Relaxed crystal structures

CoNi2 (P-3m1), relaxed in r2SCAN:
{"group": "P-3m1", "cell": {"a": 2.455, "c": 6.081}, "sites": [["Co", "1a", 0, 0, 0], ["Ni", "2d", "1/3", "2/3", 0.3324]]}

CoNi2 (P63/mmc), relaxed in r2SCAN:
{"group": "P6_3/mmc", "cell": {"a": 2.46, "c": 12.113}, "sites": [["Co", "2b", 0, 0, 0.25], ["Ni", "4f", "1/3", "2/3", 0.0842]]}

CoNi2 (R-3m), relaxed in r2SCAN:
{"group": "R-3m", "cell": {"a": 2.456, "c": 18.261}, "sites": [["Co", "3a", 0, 0, 0], ["Ni", "6c", 0, 0, 0.2225]]}

CoNi (R-3m), relaxed in r2SCAN:
{"group": "R-3m", "cell": {"a": 2.466, "c": 24.216}, "sites": [["Co", "6c", 0, 0, 0.2917], ["Ni", "6c", 0, 0, 0.1249]]}

CoNi3 (R-3m), relaxed in r2SCAN:
{"group": "R-3m", "cell": {"a": 4.92, "c": 18.163}, "sites": [["Co", "9e", 0.5, 0, 0], ["Ni", "3a", 0, 0, 0], ["Ni", "6c", 0, 0, 0.2224], ["Ni", "18h", 0.4999, 0.5001, 0.2229]]}

CoNi2 (Immm), relaxed in r2SCAN:
{"group": "Immm", "cell": {"a": 2.444, "b": 3.525, "c": 7.354}, "sites": [["Co", "2a", 0, 0, 0], ["Ni", "4i", 0, 0, 0.334]]}

CoNi2 (Cmcm), relaxed in r2SCAN:
{"group": "Cmcm", "cell": {"a": 7.368, "b": 4.295, "c": 4.007}, "sites": [["Co", "4c", 0, 0.1623, 0.25], ["Ni", "8g", 0.333, 0.1624, 0.25]]}
